Relaxed point defects in Nb2O5BeLi2 (R3m)

Each is one defect in a periodic cell, named by the atoms that it adds and removes. Nearby atoms may have rearranged, and its site needn't be the most stable one. Unless it was free, the lattice is the bulk crystal's, which may come from another functional.

Be in place of one Nb atom (Be13Li24Nb23O60, charge +1, atomic moments summing to 1.7 μB), loosely relaxed in r2SCAN:
120
Lattice="8.6152 4.974 0 0 9.9479 0 0 3.316 12.6947" pbc="T T T"
Be 0 6.632 1.086
O 1.427 2.493 1.281
O 2.834 4.996 1.274
O 5.749 4.961 1.28
O 0.002 5.075 1.286
O 1.349 7.408 1.287
O 4.298 7.464 1.281
O 7.188 7.471 1.278
O 0.001 9.906 1.277
O 2.866 9.935 1.277
O 5.78 9.969 1.276
O 4.321 12.437 1.281
O 7.268 12.384 1.288
Be 1.44 2.487 2.915
Be 2.868 4.976 2.911
Be 5.746 4.978 2.913
Be 4.311 7.457 2.915
Be 7.175 7.461 2.913
Be 0 9.945 2.911
Be 5.746 9.949 2.911
Be 2.869 9.952 2.912
Be 4.305 12.431 2.914
Be 0.001 4.944 2.952
Be 1.463 7.476 2.953
Be 7.153 12.45 2.954
O -0.001 3.321 3.431
O 2.872 3.317 3.428
O 4.308 5.801 3.427
O 7.18 5.806 3.428
O 2.868 8.288 3.431
O 5.741 8.291 3.429
O 1.434 10.779 3.429
O 4.305 10.775 3.428
O 5.747 13.262 3.432
O 1.435 5.804 3.454
O 0 8.289 3.454
O 7.18 10.778 3.454
Li 4.308 4.144 4.84
Li 5.746 6.633 4.844
Li 8.614 6.631 4.843
Li 4.306 9.119 4.84
Li 2.869 11.604 4.843
Li 1.447 4.144 4.854
Li -0.001 6.633 4.851
Li 2.878 6.623 4.854
Li 1.429 9.129 4.856
Li 7.168 9.119 4.853
Li 5.736 11.598 4.854
Li 7.184 14.104 4.856
O 1.435 2.486 6.078
O 2.872 4.974 6.076
O 5.744 4.976 6.077
O 1.434 7.463 6.081
O 4.305 7.463 6.076
O 7.178 7.46 6.078
O 2.869 9.95 6.077
O 5.741 9.948 6.076
O 8.614 9.946 6.078
O 4.309 12.437 6.076
O 7.179 12.437 6.08
O 8.614 14.924 6.084
Nb 0 3.314 7.438
Nb 1.434 5.801 7.435
Nb 4.308 5.804 7.434
Nb -0.001 8.29 7.441
Nb 2.87 8.293 7.437
Nb 5.741 8.29 7.434
Nb 1.437 10.777 7.44
Nb 4.306 10.777 7.434
Nb 7.18 10.776 7.435
Nb 2.872 13.264 7.434
Nb 5.746 13.267 7.438
Nb 7.178 15.751 7.441
O 2.871 4.975 8.79
O 1.436 7.458 8.785
O 4.306 7.462 8.791
O 7.175 7.464 8.784
O 5.742 9.949 8.79
O 8.614 9.948 8.791
O 2.874 9.951 8.785
O 1.439 12.438 8.785
O 4.307 12.436 8.79
O 7.178 12.432 8.786
O 5.739 14.925 8.785
O 8.614 14.923 8.793
Li 1.428 4.126 10.025
Li 2.858 6.645 10.023
Li 5.756 6.625 10.038
Li 4.29 9.125 10.023
Li 7.186 9.1 10.025
Li 2.851 11.596 10.037
Li 5.756 11.622 10.025
Li 8.613 11.631 10.038
Li 4.326 14.097 10.024
Li 1.353 9.165 10.142
Li 0.001 11.509 10.14
Li 7.264 14.139 10.141
O 0.001 3.286 11.317
O 1.438 5.79 11.339
O 4.299 5.807 11.338
O 0.002 8.213 11.332
O 2.844 8.306 11.319
O 5.736 8.296 11.34
O 1.503 10.813 11.332
O 4.319 10.781 11.338
O 7.176 10.767 11.343
O 2.878 13.272 11.344
O 5.77 13.279 11.318
O 7.115 15.788 11.333
Nb 1.403 7.455 12.647
Nb 2.859 9.98 12.647
Nb 1.453 12.399 12.647
Nb 7.216 12.435 12.647
Nb 5.764 14.953 12.647
Nb 7.164 17.375 12.647
Nb 0.001 4.947 12.67
Nb 2.875 4.978 12.676
Nb 4.284 7.472 12.67
Nb 5.743 9.948 12.676
Nb 4.333 12.446 12.67

Be in place of one Nb atom (Be13Li24Nb23O60, charge +3), loosely relaxed in r2SCAN:
120
Lattice="8.6152 4.974 0 0 9.9479 0 0 3.316 12.6947" pbc="T T T"
O 5.818 9.992 1.249
Be 8.614 11.608 1.2
O 8.614 14.834 1.249
O 1.426 2.485 1.269
O 2.803 5.013 1.257
O 5.734 4.957 1.271
O 1.349 7.416 1.278
O 4.305 7.47 1.269
O 7.198 7.457 1.268
O 2.885 9.932 1.27
O 8.611 10.047 1.278
O 4.315 12.45 1.269
O 7.263 12.387 1.28
Be 1.441 2.482 2.925
Be 2.862 4.98 2.917
Be 5.742 4.979 2.928
Be 4.315 7.459 2.925
Be 7.176 7.456 2.925
Be 0 9.933 2.915
Be 2.874 9.953 2.926
Be 5.757 9.955 2.915
Be 4.302 12.434 2.927
Be 0 4.931 2.977
Be 1.474 7.483 2.978
Be 7.141 12.457 2.978
O 0 3.317 3.424
O 2.87 3.319 3.414
O 1.429 5.807 3.445
O 4.305 5.803 3.414
O 7.181 5.8 3.412
O -0.001 8.284 3.446
O 2.871 8.289 3.425
O 5.746 8.294 3.411
O 1.433 10.773 3.411
O 4.311 10.778 3.412
O 7.184 10.781 3.446
O 5.743 13.264 3.427
Li 0 1.654 4.846
Li 4.306 4.146 4.846
Li 4.31 9.12 4.844
Li 1.45 4.141 4.862
Li 0 6.633 4.858
Li 2.882 6.622 4.862
Li 5.744 6.631 4.85
Li 1.431 9.134 4.864
Li 7.165 9.115 4.862
Li 2.871 11.606 4.851
Li 5.734 11.595 4.862
Li 7.185 14.107 4.864
O 1.436 2.486 6.083
O 2.872 4.974 6.082
O 5.744 4.976 6.083
O 1.434 7.463 6.086
O 4.305 7.463 6.082
O 7.177 7.459 6.082
O -0.001 9.95 6.09
O 5.741 9.947 6.082
O 8.614 9.945 6.084
O 2.87 9.95 6.083
O 4.308 12.437 6.081
O 7.18 12.436 6.087
Nb 1.433 5.802 7.434
Nb 4.307 5.805 7.434
Nb 0.001 8.29 7.44
Nb 2.866 8.293 7.436
Nb 5.741 8.289 7.434
Nb 8.614 8.287 7.436
Nb 1.435 10.777 7.439
Nb 4.307 10.78 7.434
Nb 7.177 10.777 7.434
Nb 2.872 13.264 7.434
Nb 5.745 13.265 7.436
Nb 7.177 15.753 7.439
O 2.872 4.975 8.793
O 1.434 7.458 8.788
O 4.304 7.463 8.794
O 7.175 7.463 8.787
O -0.001 9.949 8.794
O 5.742 9.948 8.793
O 8.614 9.945 8.794
O 2.874 9.951 8.787
O 1.438 12.437 8.787
O 4.31 12.437 8.794
O 7.179 12.432 8.787
O 5.74 14.924 8.787
Li 1.432 4.127 9.995
Li -0.001 6.647 10.006
Li 2.853 6.649 9.997
Li 5.751 6.628 10.003
Li 4.284 9.126 9.997
Li 7.183 9.101 9.993
Li 2.859 11.599 10.005
Li 5.757 11.617 9.995
Li 4.325 14.099 9.993
Li 1.358 9.163 10.103
Li 7.252 14.139 10.099
Li 8.612 16.493 10.099
O 2.809 8.326 11.341
O 5.813 13.305 11.35
O 7.093 15.802 11.341
O 1.439 5.784 11.355
O 4.294 5.815 11.355
O 8.614 8.209 11.35
O 5.725 8.294 11.353
O 1.507 10.828 11.35
O 4.326 10.784 11.354
O 7.184 10.756 11.357
O 8.607 13.178 11.35
O 2.893 13.269 11.355
Nb 7.123 7.432 12.648
Nb 1.497 12.401 12.65
Nb 5.742 14.985 12.648
Nb 0.004 4.92 12.672
Nb 2.875 4.971 12.678
Nb 1.383 7.437 12.652
Nb 4.262 7.49 12.671
Nb 5.745 9.941 12.678
Nb 2.869 10.004 12.651
Nb 7.242 12.401 12.651
Nb 4.354 12.459 12.672

Be in place of one Nb atom (Be13Li24Nb23O60, charge -1, atomic moments summing to 1.7 μB), loosely relaxed in r2SCAN:
120
Lattice="8.6152 4.974 0 0 9.9479 0 0 3.316 12.6947" pbc="T T T"
Be 8.614 11.636 1.019
O 1.433 2.504 1.302
O 2.857 4.978 1.296
O 5.758 4.959 1.309
O 1.346 7.387 1.32
O 4.294 7.46 1.303
O 7.185 7.479 1.3
O 2.86 9.933 1.309
O 0 9.956 1.312
O 5.761 9.954 1.295
O 8.614 10.081 1.297
O 4.325 12.434 1.303
O 7.267 12.361 1.322
Be 1.441 2.49 2.908
Be 0.001 4.957 2.923
Be 2.873 4.973 2.905
Be 5.748 4.978 2.907
Be 1.458 7.47 2.935
Be 4.307 7.456 2.909
Be 7.174 7.464 2.906
Be 5.742 9.948 2.904
Be 0 9.956 2.91
Be 2.867 9.951 2.907
Be 4.308 12.43 2.907
Be 7.157 12.445 2.938
O 0 3.327 3.444
O 2.875 3.316 3.452
O 1.44 5.798 3.476
O 4.308 5.801 3.453
O 7.179 5.812 3.459
O -0.001 8.296 3.475
O 2.866 8.286 3.455
O 5.739 8.29 3.451
O 1.435 10.786 3.459
O 4.305 10.775 3.453
O 7.174 10.773 3.477
O 5.748 13.261 3.457
Li 0 1.659 4.83
Li 1.442 4.148 4.833
Li 4.308 4.144 4.826
Li 0 6.631 4.833
Li 2.872 6.622 4.834
Li 5.744 6.632 4.828
Li 1.428 9.124 4.837
Li 4.306 9.118 4.826
Li 7.173 9.122 4.832
Li 2.87 11.604 4.827
Li 5.741 11.597 4.834
Li 7.186 14.099 4.837
O 1.435 2.484 6.08
O 0 4.969 6.08
O 2.872 4.971 6.076
O 5.746 4.973 6.079
O 1.434 7.46 6.079
O 4.305 7.46 6.075
O 7.179 7.458 6.079
O -0.001 9.947 6.087
O 2.869 9.947 6.078
O 5.742 9.945 6.076
O 4.309 12.434 6.076
O 7.18 12.434 6.08
Nb 0 3.308 7.442
Nb 1.437 5.8 7.437
Nb 4.306 5.802 7.435
Nb 0.001 8.285 7.445
Nb 2.869 8.288 7.439
Nb 5.742 8.288 7.437
Nb 1.437 10.775 7.446
Nb 4.309 10.776 7.436
Nb 7.179 10.774 7.437
Nb 2.875 13.261 7.437
Nb 5.745 13.261 7.44
Nb 7.179 15.75 7.446
O -0.001 4.971 8.786
O 2.871 4.973 8.785
O 1.437 7.455 8.783
O 4.304 7.46 8.785
O 7.174 7.462 8.781
O -0.001 9.944 8.792
O 2.878 9.947 8.781
O 5.742 9.947 8.785
O 1.44 12.435 8.781
O 4.309 12.433 8.786
O 7.177 12.429 8.783
O 5.735 14.921 8.781
Li 1.434 4.12 10.081
Li 0 6.644 10.085
Li 2.864 6.641 10.076
Li 5.762 6.621 10.091
Li 4.293 9.121 10.078
Li 7.181 9.096 10.082
Li 2.849 11.592 10.095
Li 5.755 11.617 10.078
Li 4.324 14.096 10.081
Li 1.337 9.165 10.201
Li 0.002 11.481 10.226
Li 7.278 14.137 10.2
O 0 3.324 11.3
O 1.445 5.796 11.326
O 4.3 5.807 11.328
O 2.862 8.291 11.316
O 5.735 8.298 11.313
O 1.511 10.782 11.31
O 4.32 10.779 11.329
O 7.173 10.771 11.329
O 8.614 13.17 11.305
O 2.882 13.273 11.314
O 5.755 13.266 11.316
O 7.102 15.753 11.309
Nb 0.002 4.966 12.675
Nb 1.413 7.473 12.654
Nb 4.313 7.464 12.676
Nb 5.742 9.938 12.682
Nb 2.845 9.968 12.656
Nb 1.398 12.401 12.655
Nb 4.305 12.438 12.676
Nb 7.204 12.451 12.655
Nb 2.875 14.915 12.682
Nb 5.773 14.943 12.656
Nb 7.218 17.373 12.655

Be in place of one Nb atom (Be13Li24Nb23O60, charge -3), loosely relaxed in r2SCAN:
120
Lattice="8.6152 4.974 0 0 9.9479 0 0 3.316 12.6947" pbc="T T T"
O 1.438 2.487 1.303
O 0.002 4.97 1.302
O 2.873 4.971 1.298
O 5.74 4.97 1.298
O 1.438 7.46 1.298
O 4.305 7.458 1.295
O 7.18 7.461 1.303
O 0.002 9.946 1.305
O 2.878 9.944 1.298
O 5.745 9.945 1.298
O 4.313 12.432 1.295
O 7.18 12.434 1.297
Be 1.44 2.485 2.947
Be 0.001 4.975 2.946
Be 2.86 4.965 2.938
Be 5.743 4.974 2.93
Be 1.436 7.46 2.93
Be 4.307 7.459 2.928
Be 7.177 7.458 2.947
Be 2.874 9.948 2.93
Be 5.757 9.939 2.938
Be 0.001 9.962 2.943
Be 4.309 12.433 2.928
Be 7.181 12.434 2.93
O 0 3.315 3.443
O 2.885 3.312 3.422
O 1.438 5.814 3.423
O 4.304 5.801 3.433
O 7.169 5.795 3.424
O 0 8.292 3.435
O 2.872 8.289 3.43
O 5.731 8.285 3.423
O 1.447 10.769 3.424
O 4.312 10.775 3.433
O 7.178 10.788 3.424
O 5.744 13.264 3.43
Li 4.291 4.132 4.881
Li 2.853 6.622 4.882
Li 5.748 6.636 4.89
Li 1.438 9.138 4.882
Li 4.327 9.106 4.881
Li 2.87 11.607 4.889
Li 5.763 11.594 4.881
Li 8.613 11.598 4.889
Li 7.177 14.113 4.882
Li 0.002 1.791 5.032
Li 1.324 4.078 5.032
Li 7.294 9.052 5.028
O 2.886 4.982 6.045
O 0 5.058 6.015
O 7.104 7.418 6.014
O 0 9.931 6.045
O 5.731 9.955 6.046
O 1.516 12.389 6.013
O 5.734 4.961 6.052
O 1.442 7.475 6.052
O 4.29 7.46 6.052
O 2.882 9.934 6.051
O 4.325 12.432 6.052
O 7.172 12.449 6.052
Nb 1.422 5.751 7.41
Nb 4.322 5.811 7.43
Nb 0.001 8.274 7.429
Nb 2.871 8.29 7.436
Nb 5.797 8.303 7.409
Nb 7.195 10.723 7.41
Nb 1.4 10.811 7.408
Nb 4.293 10.784 7.429
Nb 2.822 13.277 7.409
Nb 5.744 13.263 7.437
Nb 7.217 15.788 7.409
Be 0.004 3.312 8.388
O 0 4.848 8.825
O 2.891 4.985 8.803
O 1.43 7.441 8.808
O 4.327 7.466 8.809
O 7.287 7.522 8.825
O 0 9.925 8.802
O 2.859 9.96 8.81
O 5.724 9.959 8.804
O 4.29 12.439 8.81
O 7.185 12.415 8.809
O 1.333 12.494 8.827
O 5.758 14.936 8.808
Li 1.494 4.177 10.037
Li 2.882 6.634 9.987
Li 5.783 6.656 9.979
Li 1.434 9.107 9.987
Li 4.302 9.127 9.986
Li 7.121 9.153 10.035
Li 0.001 11.536 10.036
Li 2.833 11.628 9.978
Li 5.734 11.607 9.987
Li 8.614 11.56 9.982
Li 4.315 14.1 9.986
Li 7.182 14.081 9.987
O 0.002 3.315 11.341
O 1.437 5.799 11.326
O 4.309 5.801 11.323
O 0.002 8.286 11.325
O 2.872 8.287 11.32
O 5.747 8.29 11.323
O 1.434 10.776 11.324
O 4.309 10.775 11.324
O 7.181 10.773 11.327
O 2.872 13.264 11.323
O 5.747 13.261 11.32
O 7.184 15.75 11.323
Nb 0.001 4.971 12.678
Nb 2.874 4.972 12.673
Nb 1.437 7.461 12.671
Nb 4.307 7.461 12.667
Nb 7.181 7.462 12.674
Nb 0.001 9.943 12.673
Nb 2.872 9.944 12.667
Nb 5.743 9.946 12.673
Nb 1.436 12.436 12.675
Nb 4.31 12.435 12.667
Nb 7.18 12.435 12.671
Nb 5.745 14.918 12.667

Be in place of one Nb atom (Be13Li24Nb23O60, charge -2, atomic moments summing to 0.9 μB), loosely relaxed in r2SCAN:
120
Lattice="8.6152 4.974 0 0 9.9479 0 0 3.316 12.6947" pbc="T T T"
O 1.438 2.486 1.304
O 0.001 4.968 1.301
O 2.872 4.972 1.299
O 5.742 4.972 1.298
O 1.438 7.459 1.299
O 4.305 7.458 1.298
O 7.181 7.46 1.303
O 0.002 9.947 1.303
O 2.878 9.945 1.298
O 5.746 9.945 1.298
O 4.314 12.433 1.297
O 7.181 12.434 1.298
Be 1.439 2.485 2.942
Be 0.001 4.975 2.939
Be 2.857 4.964 2.936
Be 5.742 4.975 2.927
Be 1.434 7.46 2.928
Be 4.308 7.457 2.927
Be 7.177 7.459 2.941
Be 2.875 9.949 2.927
Be 5.759 9.938 2.935
Be 0.001 9.965 2.939
Be 4.309 12.432 2.927
Be 7.183 12.435 2.927
O 2.882 3.31 3.429
O 1.434 5.812 3.432
O 4.302 5.8 3.439
O 7.17 5.799 3.433
O 0 8.295 3.44
O 2.872 8.289 3.439
O 5.734 8.284 3.431
O 1.446 10.772 3.43
O 4.313 10.774 3.438
O 7.18 10.787 3.431
O 5.744 13.264 3.439
O 8.614 8.29 3.452
Li 4.292 4.135 4.858
Li 2.859 6.62 4.858
Li 5.753 6.638 4.87
Li 1.437 9.136 4.859
Li 4.325 9.111 4.857
Li 2.863 11.61 4.869
Li 5.757 11.594 4.857
Li 8.614 11.594 4.869
Li 7.181 14.108 4.859
Li 1.327 4.085 5.004
Li 8.613 6.756 5.004
Li 7.282 9.059 4.991
O 2.884 4.98 6.049
O 7.102 7.434 6.046
O 0.001 9.932 6.049
O 8.6 10.026 6.045
O 1.509 12.393 6.032
O 5.741 4.961 6.06
O 1.444 7.469 6.059
O 4.295 7.46 6.064
O 2.881 9.937 6.059
O 5.741 9.949 6.056
O 4.321 12.431 6.058
O 7.172 12.445 6.064
Nb 1.424 5.754 7.406
Nb 4.319 5.801 7.429
Nb 0.005 8.278 7.429
Nb 2.868 8.292 7.436
Nb 5.775 8.282 7.407
Nb 1.4 10.814 7.407
Nb 4.296 10.785 7.428
Nb 7.204 10.753 7.406
Nb 2.824 13.275 7.407
Nb 5.735 13.264 7.436
Nb 7.218 15.784 7.407
Be 0.016 3.305 8.434
O 2.888 4.983 8.796
O 1.433 7.438 8.799
O 4.328 7.466 8.796
O 7.285 7.534 8.788
O 8.604 9.818 8.788
O 0 9.928 8.796
O 5.741 9.949 8.783
O 2.858 9.961 8.798
O 4.29 12.439 8.8
O 7.184 12.413 8.795
O 1.332 12.495 8.818
O 5.763 14.935 8.798
Li 0 6.601 10.008
Li 2.884 6.636 10.006
Li 5.77 6.646 10.006
Li 1.437 9.105 10.005
Li 4.301 9.125 10.005
Li 2.848 11.619 10.006
Li 5.734 11.609 10.005
Li 4.318 14.097 10.005
Li 7.182 14.078 10.006
Li 1.517 4.191 10.065
Li 7.103 9.163 10.064
Li 0.001 11.51 10.065
O 0.002 3.315 11.327
O 1.438 5.799 11.322
O 4.31 5.802 11.32
O 0.001 8.285 11.322
O 2.873 8.287 11.318
O 5.746 8.29 11.32
O 1.436 10.773 11.322
O 4.308 10.775 11.319
O 7.18 10.773 11.32
O 2.874 13.264 11.323
O 5.746 13.261 11.317
O 7.183 15.749 11.32
Nb 0 4.973 12.677
Nb 2.877 4.975 12.676
Nb 1.438 7.459 12.672
Nb 4.307 7.462 12.67
Nb 7.182 7.461 12.675
Nb 0.002 9.944 12.675
Nb 2.872 9.946 12.67
Nb 5.741 9.951 12.675
Nb 1.436 12.434 12.675
Nb 4.311 12.433 12.669
Nb 7.177 12.431 12.672
Nb 5.744 14.919 12.669

Be in place of one O atom (Be13Li24Nb24O59, charge +2), loosely relaxed in r2SCAN:
120
Lattice="8.6152 4.974 0 0 9.9479 0 0 3.316 12.6947" pbc="T T T"
O 2.862 4.968 1.307
O 5.744 4.981 1.311
O 1.43 7.458 1.312
O 4.313 7.458 1.312
O 5.754 9.942 1.307
O 0.001 9.96 1.307
O 2.874 9.953 1.311
O 4.305 12.431 1.311
O 7.185 12.432 1.312
O 1.341 2.542 1.413
O 0 4.861 1.412
O 7.279 7.518 1.411
Be 0 3.315 2.097
Be 5.7 4.933 2.935
Be 2.892 4.986 2.923
Be 4.248 7.445 2.937
Be 1.451 7.521 2.936
Be 0.001 9.926 2.924
Be 2.917 9.905 2.936
Be 5.725 9.958 2.923
Be 4.368 12.418 2.936
Be 7.164 12.496 2.937
Be 1.74 2.311 2.983
Be -0.001 5.327 2.982
Be 6.879 7.289 2.987
O 2.93 3.283 3.473
O 4.28 5.788 3.454
O 7.122 5.77 3.474
O 1.436 5.87 3.473
O 0 8.323 3.454
O 2.871 8.289 3.454
O 5.685 8.258 3.473
O 1.495 10.743 3.473
O 4.336 10.761 3.453
O 7.18 10.846 3.473
O 5.745 13.266 3.454
Li -0.001 1.606 4.881
Li 4.302 4.124 4.878
Li 1.48 4.172 4.88
Li 2.849 6.636 4.878
Li 5.67 6.59 4.937
Li -0.001 6.717 4.936
Li 1.451 9.135 4.878
Li 4.313 9.099 4.879
Li 7.135 9.146 4.882
Li 2.943 11.565 4.937
Li 5.765 11.611 4.878
Li 7.164 14.111 4.878
O 1.437 2.487 6.074
O -0.001 4.976 6.074
O 2.874 4.975 6.09
O 5.737 4.97 6.096
O 1.436 7.469 6.095
O 4.299 7.458 6.096
O 7.177 7.461 6.075
O -0.001 9.947 6.09
O 2.878 9.943 6.096
O 5.741 9.949 6.09
O 4.315 12.433 6.096
O 7.178 12.443 6.095
Nb 0.001 3.316 7.438
Nb 1.434 5.803 7.45
Nb 1.438 10.781 7.449
Nb 7.182 10.777 7.449
Nb 2.872 13.26 7.45
Nb 7.178 15.755 7.449
Nb 4.307 5.802 7.456
Nb 0.001 8.292 7.456
Nb 2.871 8.289 7.458
Nb 5.743 8.287 7.45
Nb 4.31 10.776 7.456
Nb 5.745 13.263 7.458
O 0 4.97 8.796
O 2.869 4.971 8.802
O 1.435 7.461 8.805
O 4.309 7.46 8.808
O 7.182 7.463 8.799
O 5.747 9.946 8.803
O 0 9.954 8.802
O 2.872 9.95 8.807
O 1.434 12.437 8.799
O 4.307 12.434 8.807
O 7.18 12.435 8.805
O 5.744 14.924 8.807
Li 1.441 4.142 10.038
Li 0.001 6.631 10.035
Li 2.875 6.627 10.043
Li 5.745 6.632 10.048
Li 1.435 9.128 10.044
Li 7.175 9.116 10.039
Li 0.001 11.605 10.047
Li 2.872 11.606 10.048
Li 5.742 11.6 10.044
Li 7.181 14.101 10.043
Li 4.312 9.119 10.052
Li 4.305 14.092 10.051
O 0.001 3.306 11.334
O 1.44 5.8 11.322
O 4.303 5.802 11.348
O 0.002 8.292 11.322
O 2.881 8.295 11.335
O 5.748 8.295 11.348
O 1.434 10.771 11.348
O 4.315 10.776 11.348
O 7.179 10.774 11.322
O 2.87 13.269 11.348
O 5.738 13.269 11.335
O 7.185 15.745 11.348
Nb 7.165 12.442 12.65
Nb 0.003 4.957 12.652
Nb 2.868 4.978 12.688
Nb 1.452 7.468 12.652
Nb 4.312 7.461 12.687
Nb 0.001 9.943 12.686
Nb 2.876 9.953 12.687
Nb 5.749 9.952 12.686
Nb 1.438 12.431 12.686
Nb 4.305 12.434 12.686
Nb 5.743 14.926 12.686
Nb 7.178 17.403 12.686

Be in place of one O atom (Be13Li24Nb24O59, charge -2), loosely relaxed in r2SCAN:
120
Lattice="8.6152 4.974 0 0 9.9479 0 0 3.316 12.6947" pbc="T T T"
O 1.434 2.489 1.319
O 0 4.979 1.307
O 2.872 4.973 1.311
O 5.746 4.973 1.318
O 1.431 7.459 1.309
O 4.306 7.459 1.316
O 7.179 7.462 1.317
O 2.868 9.947 1.318
O 5.741 9.947 1.311
O 4.308 12.433 1.315
O 7.183 12.433 1.311
O 8.614 14.923 1.317
Be 1.431 2.489 2.945
Be 2.87 4.974 2.935
Be 5.743 4.971 2.945
Be 1.436 7.463 2.938
Be 4.311 7.457 2.941
Be 7.181 7.464 2.944
Be 2.869 9.944 2.944
Be 5.742 9.948 2.935
Be 8.614 9.957 2.934
Be 4.301 12.431 2.94
Be 7.177 12.437 2.939
Be 8.614 14.922 2.947
O 2.868 3.318 3.45
O 1.435 5.805 3.446
O 4.305 5.801 3.45
O 2.873 8.287 3.447
O 5.743 8.292 3.45
O 8.613 8.298 3.448
O 4.306 10.775 3.449
O 7.175 10.779 3.446
O 5.738 13.262 3.448
O 7.179 5.804 3.462
O 1.432 10.778 3.462
O 8.613 13.266 3.458
Li 1.424 4.146 4.87
Li 4.309 4.137 4.871
Li 2.874 6.64 4.869
Li 5.774 6.614 4.907
Li 8.614 6.62 4.931
Li 0 6.669 4.905
Li 1.427 9.123 4.93
Li 4.303 9.112 4.869
Li 7.189 9.122 4.87
Li 2.839 11.587 4.907
Li 5.739 11.615 4.869
Li 7.188 14.098 4.93
O 1.425 2.533 6.054
O 5.705 4.945 6.056
O 2.87 4.974 6.056
O 1.48 7.446 6.05
O 4.316 7.456 6.055
O 7.186 7.508 6.056
O 2.907 9.918 6.051
O 5.744 9.949 6.056
O 8.614 9.961 6.056
O 4.296 12.43 6.056
O 7.134 12.422 6.053
O 8.614 14.923 6.14
Nb 1.439 5.799 7.424
Nb 4.3 5.805 7.424
Nb 2.868 8.292 7.428
Nb 5.739 8.296 7.424
Nb 8.614 8.286 7.43
Nb 4.313 10.777 7.423
Nb 7.174 10.776 7.424
Nb 2.87 13.269 7.424
Nb 5.746 13.267 7.43
Nb 0 8.263 7.499
Nb 1.46 10.792 7.5
Nb 7.153 15.767 7.501
O 2.871 4.973 8.79
O 1.485 7.381 8.819
O 4.306 7.462 8.799
O 7.134 7.547 8.821
O 2.966 9.946 8.819
O 5.743 9.949 8.79
O 8.614 9.948 8.796
O 4.307 12.436 8.797
O 7.128 12.357 8.821
O 1.478 12.519 8.822
O 5.646 14.919 8.82
Be 8.613 14.923 9.018
Li 1.454 4.196 10.021
Li 2.907 6.593 10.021
Li 5.785 6.608 10.018
Li -0.001 6.678 10.019
Li 1.721 8.957 9.989
Li 4.36 9.108 10.02
Li 7.161 9.169 10.022
Li 2.831 11.584 10.019
Li 5.708 11.566 10.02
Li 0.001 11.936 9.991
Li 6.895 13.928 9.991
Li 4.255 14.083 10.021
O 1.438 5.802 11.34
O 4.304 5.8 11.342
O -0.001 8.287 11.336
O 2.89 8.279 11.343
O 5.745 8.294 11.342
O 8.614 8.313 11.345
O 1.438 10.778 11.338
O 4.309 10.774 11.34
O 7.176 10.776 11.342
O 2.87 13.267 11.342
O 5.723 13.253 11.343
O 7.174 15.754 11.338
Nb 0.001 4.98 12.691
Nb 2.867 4.975 12.692
Nb 1.435 7.459 12.686
Nb 4.312 7.459 12.69
Nb 7.178 7.46 12.688
Nb 2.873 9.95 12.686
Nb 5.741 9.949 12.692
Nb 1.434 12.436 12.687
Nb 4.301 12.43 12.69
Nb 7.178 12.435 12.686
Nb 5.743 14.924 12.686
Nb 8.612 14.924 12.669
